Relaxed structures: F-43m ZnS(110) on Pnma Sn2S3(101)

3 cells of ZnS(110) on 1 of Sn2S3(101), with [1-10] along [010]; the film is strained by +3.7% and −1.1% in the plane and −1.3% along its normal. The learned potential PET-MAD placed the film on the substrate, for up to three pairs of terminations. DFT then relaxed up to 6 Å on each side of the interface, with the rest of the substrate held and the rest of the film rigid, and the same atoms of each slab alone.

The interface (66 S, 24 Sn and 30 Zn atoms), relaxed in r2SCAN+rVV10:
120
Lattice="3.7552 0 0 0 16.7054 0 0 0 57.6" pbc="T T F"
Sn 0.948 12.474 6.969
S 2.824 10.968 7.921
S 0.938 5.2 9.156
S 0.945 13.754 9.222
Sn 0.939 7.848 9.418
Sn 2.821 12.241 10.169
S 2.815 2.435 10.774
Sn 2.817 4.97 10.889
S 0.941 10.685 11.06
S 2.816 7.528 11.182
S 0.938 16.43 12.326
S 2.818 13.377 12.428
Sn 0.939 2.226 12.561
S 0.938 4.818 12.693
Sn 0.94 11.828 13.382
Sn 2.816 16.039 14.104
S 2.816 2.072 14.322
S 2.816 10.333 14.263
Sn 0.939 7.505 14.391
S 2.816 6.046 15.535
S 0.939 13.153 15.505
Sn 2.816 11.694 16.649
S 0.939 0.421 16.718
S 0.939 8.866 16.777
Sn 0.939 3.16 16.935
Sn 2.816 7.367 17.671
S 2.816 14.38 18.345
Sn 2.816 0.25 18.455
S 0.939 5.837 18.645
S 2.816 2.745 18.742
S 0.939 11.655 19.857
S 2.816 8.562 19.954
Sn 0.939 14.149 20.144
S 0.939 0.019 20.254
Sn 0.939 7.032 20.928
Sn 2.816 11.24 21.664
S 2.816 5.533 21.822
S 2.816 13.978 21.881
Sn 0.939 2.705 21.95
S 2.816 1.246 23.094
S 0.939 8.353 23.064
Sn 2.816 6.894 24.208
S 0.939 4.067 24.336
S 0.939 12.327 24.277
Sn 0.939 15.065 24.494
Sn 2.815 2.572 25.207
S 2.813 9.585 25.957
Sn 2.815 12.183 26.041
S 0.936 1.012 26.172
S 2.816 14.677 26.286
S 2.812 3.752 27.492
S 0.932 6.918 27.542
Sn 0.935 9.471 27.771
S 0.937 11.996 27.839
Sn 0.933 2.198 28.396
Sn 2.81 6.657 29.318
S 2.81 0.729 29.421
S 2.811 9.288 29.524
S 0.926 3.598 30.531
Sn 2.804 2.185 31.548
S 0.833 10.55 33.524
S 0.852 16.13 33.546
S 0.817 4.982 33.604
Zn 2.73 0.644 33.922
Zn 2.694 6.097 34.147
Zn 2.71 11.655 34.083
Zn 0.829 9.27 35.442
Zn 0.841 14.823 35.436
Zn 0.828 3.64 35.516
S 2.717 13.418 35.529
S 2.708 2.269 35.574
S 2.706 7.867 35.553
Zn 2.708 0.855 37.438
S 0.831 5.061 37.404
Zn 2.709 6.454 37.44
S 0.832 10.621 37.392
Zn 2.71 12.026 37.422
S 0.831 16.175 37.391
S 2.709 2.282 39.284
Zn 0.831 3.674 39.284
S 2.709 7.851 39.284
Zn 0.831 9.243 39.284
S 2.709 13.419 39.284
Zn 0.831 14.811 39.284
Zn 2.709 0.89 41.157
S 0.831 5.066 41.157
Zn 2.709 6.458 41.157
S 0.831 10.635 41.157
Zn 2.709 12.027 41.157
S 0.831 16.203 41.157
S 2.709 2.282 43.031
Zn 0.831 3.674 43.031
S 2.709 7.851 43.031
Zn 0.831 9.243 43.031
S 2.709 13.419 43.031
Zn 0.831 14.811 43.031
Zn 2.709 0.89 44.905
S 0.831 5.066 44.905
Zn 2.709 6.458 44.905
S 0.831 10.635 44.905
Zn 2.709 12.027 44.905
S 0.831 16.203 44.905
Zn 0.832 3.661 46.75
Zn 0.832 9.23 46.75
Zn 0.832 14.798 46.75
S 2.708 2.264 46.796
S 2.708 7.833 46.796
S 2.708 13.401 46.796
S 0.829 5.064 48.637
S 0.829 10.633 48.637
S 0.829 16.201 48.637
Zn 2.708 0.888 48.731
Zn 2.708 6.457 48.731
Zn 2.708 12.025 48.731
Zn 0.825 3.289 50.062
Zn 0.825 8.858 50.062
Zn 0.825 14.426 50.062
S 2.704 2.204 50.628
S 2.704 7.773 50.628
S 2.704 13.341 50.628

The strained slab of F-43m ZnS(110) alone (30 S and 30 Zn atoms), relaxed in r2SCAN+rVV10:
60
Lattice="3.7552 0 0 0 16.7054 0 0 0 30.24" pbc="T T F"
S 0.821 4.992 6.59
S 0.822 10.562 6.585
S 0.819 16.129 6.588
Zn 2.696 0.509 7.155
Zn 2.697 6.078 7.155
Zn 2.698 11.648 7.153
Zn 0.827 3.675 8.484
Zn 0.825 9.246 8.482
Zn 0.827 14.813 8.484
S 2.703 2.284 8.579
S 2.701 7.854 8.579
S 2.702 13.421 8.58
S 0.826 5.052 10.422
S 0.827 10.62 10.421
S 0.828 16.189 10.422
Zn 2.705 0.879 10.464
Zn 2.705 6.448 10.463
Zn 2.706 12.017 10.463
S 2.705 2.285 12.31
Zn 0.827 3.678 12.31
S 2.705 7.854 12.31
Zn 0.827 9.246 12.31
S 2.705 13.422 12.31
Zn 0.827 14.814 12.31
Zn 2.705 0.893 14.184
S 0.827 5.07 14.184
Zn 2.705 6.462 14.184
S 0.827 10.638 14.184
Zn 2.705 12.03 14.184
S 0.827 16.207 14.184
S 2.705 2.285 16.058
Zn 0.827 3.678 16.058
S 2.705 7.854 16.058
Zn 0.827 9.246 16.058
S 2.705 13.422 16.058
Zn 0.827 14.814 16.058
Zn 2.705 0.893 17.932
S 0.827 5.07 17.932
Zn 2.705 6.462 17.932
S 0.827 10.638 17.932
Zn 2.705 12.03 17.932
S 0.827 16.207 17.932
S 2.704 2.268 19.822
Zn 0.828 3.664 19.776
S 2.704 7.836 19.822
Zn 0.828 9.233 19.776
S 2.704 13.405 19.822
Zn 0.828 14.801 19.776
S 0.825 5.068 21.663
S 0.825 10.636 21.663
S 0.825 16.205 21.663
Zn 2.704 0.892 21.757
Zn 2.704 6.46 21.757
Zn 2.704 12.029 21.757
Zn 0.821 3.293 23.088
Zn 0.821 8.861 23.088
Zn 0.821 14.43 23.088
S 2.7 2.208 23.655
S 2.7 7.776 23.655
S 2.7 13.344 23.655
